Relaxed structures from a DFT study of interstitial Cl in amorphous In-Ga-Zn oxide (In:Ga:Zn = 3:2:1)

They can include metastable forms and reference structures, such as a clean host or a free molecule. Learned potentials proposed many of the starting structures, and made any amorphous part.

A periodic cell (ClGa24In36O102Zn12, charge -1), relaxed in r2SCAN:
175
Lattice="13.0706 0 0 0 13.0706 0 0 0 13.0706" pbc="T T T"
In 2.141 12.726 0.002
O 6.987 12.302 0.141
Ga 10.997 2.094 0.239
O 12.106 9.212 0.222
O 10.428 12.123 0.337
Ga 5.46 11.27 0.4
Zn 8.173 2.51 0.709
O 8.783 9.237 0.696
In 12.286 11.288 0.738
O 10.245 3.708 0.834
O 6.259 1.778 0.92
O 0.539 3.228 0.938
Ga 7.815 5.853 1.049
O 3.188 1.339 1.051
O 4.477 4.015 1.136
Zn 4.532 5.954 1.134
Zn 0.605 8.212 1.101
O 3.828 11.749 1.142
In 10.511 8.046 1.243
O 5.894 9.746 1.366
Ga 0.031 5.176 1.488
O 6.419 6.902 1.454
O 7.674 4.136 1.625
O 0.939 12.159 1.598
In 2.526 3.399 1.723
O 9.575 6.121 1.657
Ga 7.134 0.107 1.822
O 11.452 1.302 1.822
O 12.344 7.071 2.114
In 3.775 9.49 2.051
O 1.747 5.374 2.191
O 8.5 1.273 2.289
O 1.665 9.301 2.28
O 8.286 11.687 2.349
Ga 4.079 0.363 2.397
In 10.078 12.796 2.403
In 5.995 3.333 2.507
O 4.06 7.371 2.489
In 7.785 9.736 2.467
Ga 10.141 4.521 2.567
O 12.024 4.483 2.838
O 11.504 11.176 2.759
O 5.712 12.63 2.898
In 12.575 2.443 3.205
O 4.638 1.961 3.332
O 9.826 8.633 3.267
Zn 2.545 6.608 3.433
Ga 1.216 12.365 3.387
O 5.061 4.95 3.544
O 1.624 2.902 3.621
In 5.921 6.909 3.66
O 2.894 13.051 3.784
O 7.227 8.514 3.944
Ga 11.051 9.857 3.946
O 13.067 0.557 4.016
O 9.862 3.477 4.047
Ga 12.154 6.919 3.979
Ga 1.113 9.428 4.05
O 4.263 10.073 3.992
O 7.771 5.907 4.133
Zn 8.809 1.858 4.186
O 12.473 8.742 4.319
O 9.777 0.133 4.541
Ga 8.944 7.294 4.504
O 7.015 2.744 4.572
O 10.564 6.244 4.606
O 0.998 11.107 4.701
Zn 2.352 1.556 4.843
Zn 1.055 4.362 4.824
O 2.2 8.158 4.827
In 5.435 11.592 4.778
Ga 5.483 1.788 4.97
O 0.375 6.144 4.969
Ga 4.351 4.54 5.151
O 2.808 5.512 5.201
O 7.377 10.942 5.342
In 11.784 12.662 5.292
O 12.526 3.252 5.372
Zn 7.47 4.56 5.534
O 10.753 10.767 5.471
Zn 3.872 8.904 5.63
O 3.939 2.731 5.66
O 5.374 7.555 5.7
In 10.766 4.427 5.822
O 5.756 0.287 5.932
In 6.814 9.054 6.096
Ga 1.746 6.856 6.157
O 8.649 8.027 6.157
In 9.041 11.747 6.195
O 5.682 4.832 6.355
O 1.489 1.045 6.513
O 11.357 1.284 6.526
O 4.925 10.356 6.56
O 8.917 4.489 6.783
Ga 13.047 2.082 6.894
O 12.57 11.939 7.076
O 3.228 7.647 7.276
Cl 1.328 4.007 7.415
In 1.51 12.13 7.412
O 8.832 0.35 7.455
In 4.877 6.348 7.545
In 3.743 2.895 7.712
O 0.763 6.981 7.663
O 11.214 8.241 7.7
In 6.822 0.636 7.813
In 12.003 10.104 7.766
O 11.338 4.915 7.962
O 9.761 10.635 7.957
Ga 10.528 1.127 8.126
O 5.738 2.352 8.086
In 9.21 8.539 8.089
O 7.176 9.182 8.223
Ga 4.773 11.087 8.229
O 3.425 12.336 8.245
Zn 12.08 6.671 8.325
O 1.17 10.021 8.283
O 4.004 4.748 8.593
O 12.549 1.89 8.742
In 9.229 4.895 8.834
In 1.968 8.059 8.926
O 6.147 12.104 8.896
O 9.861 2.553 9.131
O 5.605 6.946 9.374
O 1.055 12.668 9.421
O 2.936 2.34 9.466
O 8.96 7.043 9.549
O 4.588 9.692 9.49
Ga 6.16 8.668 9.629
O 10.771 0.025 9.701
Ga 6.316 3.027 9.707
In 11.906 3.598 9.663
O 7.362 4.513 9.657
Zn 9.848 11.252 9.773
O 11.952 10.388 9.945
In 2.959 0.405 10.101
O 7.199 1.432 10.091
O 12.671 7.432 10.171
In 3.027 4.298 10.38
In 0.953 10.755 10.364
O 2.466 6.401 10.48
In 12.68 0.468 10.613
In 9.195 1.169 10.632
O 10.495 4.765 10.561
O 0.657 4.105 10.706
O 2.266 9.036 10.771
O 8.47 12.182 10.915
In 6.229 5.74 10.985
O 9.487 9.585 11.01
In 6.368 12.678 10.951
O 5.253 3.749 11.078
In 11.494 8.803 11.208
Ga 3.85 10.134 11.216
Ga 8.694 7.783 11.261
O 6.885 8.29 11.333
O 2.77 11.632 11.315
O 4.632 0.723 11.407
In 0.51 6.096 11.427
O 1.476 1.137 11.687
O 5.497 10.883 11.679
O 12.067 2.177 11.788
Ga 3.054 7.505 11.954
O 0.129 11.882 12.024
Ga 0.906 2.859 12.185
O 8.019 5.934 12.249
O 2.701 3.541 12.322
O 4.695 6.541 12.311
O 10.266 7.372 12.253
In 10.264 5.262 12.486
O 9.347 1.669 12.563
In 4.59 2.403 12.675
In 8.833 11.041 12.665
O 3.897 9.014 12.801
O 12.313 5.49 12.938
O 1.565 7.125 12.952
Zn 5.862 8.239 13.051

A periodic cell (ClGa24In36O102Zn12, charge -1), relaxed in HSE06:
175
Lattice="13.0706 0 0 0 13.0706 0 0 0 13.0706" pbc="T T T"
In 2.14 12.734 0.001
Ga 10.999 2.114 0.25
O 12.095 9.213 0.222
O 7.001 12.275 0.18
Ga 5.455 11.271 0.401
O 10.403 12.123 0.356
Zn 8.133 2.474 0.695
O 8.799 9.264 0.71
In 12.264 11.292 0.716
O 10.254 3.738 0.818
O 6.224 1.769 0.917
O 0.572 3.258 0.898
O 3.169 1.348 1.047
Ga 7.812 5.84 1.024
O 4.425 4.01 1.147
Zn 4.532 5.951 1.132
Zn 0.598 8.201 1.093
O 3.838 11.774 1.144
In 10.504 8.04 1.247
O 6.424 6.891 1.449
O 5.887 9.747 1.364
Ga 0.044 5.152 1.475
O 7.632 4.124 1.573
O 0.924 12.15 1.565
O 9.558 6.121 1.661
O 11.422 1.337 1.847
In 2.502 3.38 1.765
Ga 7.131 0.075 1.857
O 12.33 7.069 2.111
In 3.794 9.475 2.068
O 1.75 5.372 2.189
O 8.485 1.258 2.28
O 1.697 9.264 2.272
Ga 4.068 0.372 2.391
O 8.274 11.686 2.44
In 10.073 12.793 2.416
In 5.969 3.335 2.481
Ga 10.16 4.529 2.549
O 4.079 7.368 2.506
In 7.779 9.737 2.453
O 11.489 11.167 2.726
O 12.035 4.473 2.828
O 5.698 12.661 2.938
O 4.615 1.981 3.325
In 12.507 2.442 3.284
O 9.835 8.62 3.263
Zn 2.551 6.604 3.436
Ga 1.193 12.378 3.351
O 1.569 2.905 3.646
O 5.089 4.952 3.551
In 5.941 6.913 3.657
O 2.856 0.01 3.752
O 7.227 8.53 3.935
Ga 11.056 9.856 3.924
O 13.03 0.543 4.001
O 9.875 3.491 4.031
Ga 12.159 6.924 3.974
Ga 1.118 9.423 4.028
O 4.281 10.088 3.99
Zn 8.81 1.873 4.162
O 7.775 5.924 4.155
O 12.477 8.745 4.295
O 9.798 0.155 4.542
Ga 8.956 7.301 4.501
O 7.006 2.743 4.56
O 10.578 6.251 4.619
O 0.987 11.104 4.634
O 2.2 8.171 4.84
In 5.45 11.59 4.792
Zn 2.332 1.553 4.854
Ga 5.478 1.788 4.944
Zn 1.027 4.359 4.868
O 0.384 6.155 4.965
Ga 4.348 4.544 5.141
O 2.814 5.521 5.198
In 11.803 12.631 5.299
O 12.47 3.244 5.416
O 10.732 10.782 5.428
O 7.364 10.954 5.4
Zn 7.453 4.562 5.541
Zn 3.885 8.909 5.623
O 3.949 2.735 5.663
O 5.393 7.564 5.703
In 10.741 4.453 5.83
O 5.741 0.3 5.927
O 8.657 8.043 6.145
In 6.824 9.053 6.097
Ga 1.754 6.863 6.156
In 9.054 11.747 6.181
O 5.659 4.838 6.363
O 1.448 1.012 6.501
O 11.381 1.202 6.575
O 4.918 10.366 6.566
O 8.911 4.501 6.792
Ga 13.034 2.06 6.925
O 12.617 11.846 7.031
O 3.242 7.645 7.28
O 8.812 0.332 7.446
Cl 1.355 3.976 7.377
In 1.51 12.137 7.446
In 4.884 6.362 7.547
In 3.825 2.929 7.71
O 0.79 6.973 7.677
O 11.226 8.24 7.691
In 6.812 0.625 7.794
In 12.034 10.077 7.814
O 9.784 10.631 7.949
O 11.325 4.923 7.974
Ga 10.487 1.102 8.133
O 5.792 2.359 8.102
In 9.226 8.543 8.066
O 7.192 9.171 8.215
Ga 4.77 11.088 8.234
Zn 12.097 6.676 8.332
O 1.186 10.011 8.322
O 3.412 12.322 8.271
O 3.999 4.772 8.593
O 12.565 1.908 8.771
In 9.228 4.912 8.837
In 1.992 8.063 8.923
O 6.132 12.124 8.896
O 9.856 2.526 9.135
O 2.966 2.337 9.42
O 5.637 6.943 9.367
O 1.046 12.67 9.435
O 8.985 7.06 9.535
O 4.612 9.699 9.501
Ga 6.177 8.669 9.623
O 10.767 0.017 9.709
Ga 6.361 3.016 9.734
In 11.891 3.602 9.659
O 7.376 4.518 9.66
Zn 9.835 11.242 9.769
O 11.975 10.357 9.963
In 2.952 0.42 10.105
O 7.217 1.423 10.123
O 12.637 7.403 10.201
In 3.011 4.293 10.346
In 0.96 10.759 10.38
O 2.468 6.403 10.475
In 12.676 0.473 10.618
In 9.205 1.158 10.649
O 10.467 4.729 10.567
O 0.641 4.114 10.697
O 2.281 9.036 10.763
O 8.458 12.178 10.924
In 6.361 12.687 10.947
In 6.221 5.726 10.978
O 9.502 9.589 11.022
O 5.283 3.744 11.081
Ga 8.692 7.781 11.248
In 11.492 8.791 11.224
Ga 3.853 10.144 11.218
O 6.901 8.326 11.326
O 2.761 11.634 11.326
O 4.63 0.736 11.393
In 0.527 6.095 11.429
O 1.483 1.132 11.679
O 5.485 10.918 11.682
O 12.079 2.161 11.806
Ga 3.061 7.511 11.945
O 0.104 11.889 12.01
Ga 0.923 2.861 12.163
O 8.006 5.952 12.229
O 2.722 3.528 12.253
O 4.702 6.546 12.304
O 10.248 7.375 12.264
In 10.284 5.276 12.474
O 9.358 1.695 12.558
In 4.569 2.41 12.667
In 8.837 11.037 12.654
O 3.911 9.017 12.789
O 12.322 5.512 12.936
O 1.574 7.131 12.937
Zn 5.863 8.231 13.04
